Relaxed structures from a DFT study of the aqueous oxidation of the Si-Si bond of Si(OSiH3)2(SiH3)-SiH3 (a cluster model of silicon under its native oxide) by HO2⁻; 3 further explicit waters, multistep oxidation

They can include metastable forms and fragments. Learned potentials proposed many of the starting structures.

The reactants' complex (19 H, 7 O and 5 Si atoms, charge -1, singlet), relaxed in B3LYP-D4 in a continuum of water:
31
pbc="F F F"
Si -0.741 -0.096 -2.481
O -0.059 -0.161 -0.992
Si 1.129 0.459 -0.02
Si 0.665 2.602 0.792
O 2.415 0.719 -1.075
Si 3.421 -0.083 -2.095
Si 1.85 -1.177 1.485
O -0.957 0.349 2.965
O -0.855 0.051 1.54
O -2.974 1.201 0.513
O -1.878 -2.329 1.237
O -3.841 -1.269 -0.449
H -1.427 -1.382 -2.741
H 0.305 0.118 -3.515
H -1.721 1.016 -2.553
H -0.693 3.052 0.387
H 1.633 3.606 0.262
H 0.758 2.656 2.274
H 3.342 0.522 -3.446
H 3.041 -1.517 -2.18
H 4.815 0.018 -1.599
H 1.633 -0.762 2.9
H 1.138 -2.464 1.265
H 3.311 -1.455 1.352
H -2.131 0.802 0.907
H -2.664 1.858 -0.126
H -3.626 -0.338 -0.212
H -1.441 -1.421 1.367
H -1.185 -2.888 0.857
H -3.181 -1.774 0.077
H -0.082 0.089 3.304

The products' complex (19 H, 7 O and 5 Si atoms, charge -1, singlet), relaxed in B3LYP-D4 in a continuum of water:
31
pbc="F F F"
Si -3 -1.675 -0.451
O -1.596 -1.221 0.275
Si 0.044 -1.162 0.037
Si 0.946 -3.249 0.596
O 0.25 -0.973 -1.594
Si 0.492 0.096 -2.819
Si -2.072 2.268 0.091
O -0.658 2.227 0.935
O 0.674 0.043 0.871
O 1.667 3.6 0.087
O 1.8 -0.428 3.255
O 2.971 1.109 0.025
H -3.263 -0.837 -1.646
H -4.101 -1.504 0.525
H -2.925 -3.098 -0.868
H 0.381 -4.334 -0.255
H 2.425 -3.261 0.418
H 0.659 -3.597 2.015
H -0.733 0.174 -3.652
H 1.617 -0.386 -3.656
H 0.811 1.444 -2.293
H -2.466 3.692 -0.031
H -1.911 1.686 -1.266
H -3.159 1.527 0.783
H -0.133 1.344 0.941
H 2.229 2.795 0.041
H 0.803 3.244 0.383
H 1.143 -0.9 3.787
H 1.348 -0.266 2.381
H 3.619 0.982 0.734
H 2.138 0.664 0.353

An intermediate (19 H, 7 O and 5 Si atoms, charge -1, singlet), relaxed in B3LYP-D4 in a continuum of water:
31
pbc="F F F"
Si 3.076 2.14 1.067
O 1.936 1.146 0.484
Si 0.233 0.588 0.511
Si -0.228 2.288 -1.066
O 0.737 -0.939 -0.071
Si 2.291 -1.418 -0.381
Si 0.077 0.728 2.865
O -1.999 -0.863 1.307
O -1.539 0.156 0.363
O -1.138 -2.944 -0.219
O -3.269 -0.144 -1.679
O -2.512 -2.585 -2.604
H 2.517 3.46 1.472
H 4.107 2.382 0.02
H 3.762 1.556 2.252
H -1.62 2.447 -1.577
H 0.164 3.61 -0.493
H 0.642 2.087 -2.264
H 2.166 -2.833 -0.823
H 3.161 -1.398 0.819
H 2.927 -0.658 -1.483
H 0.466 -0.551 3.531
H -1.262 1.106 3.399
H 1.032 1.748 3.398
H -1.805 -1.704 0.814
H -1.617 -2.89 -1.079
H -0.398 -2.302 -0.3
H -3.151 0.601 -2.288
H -2.607 0.011 -0.953
H -2.845 -1.687 -2.344
H -3.304 -3.138 -2.676
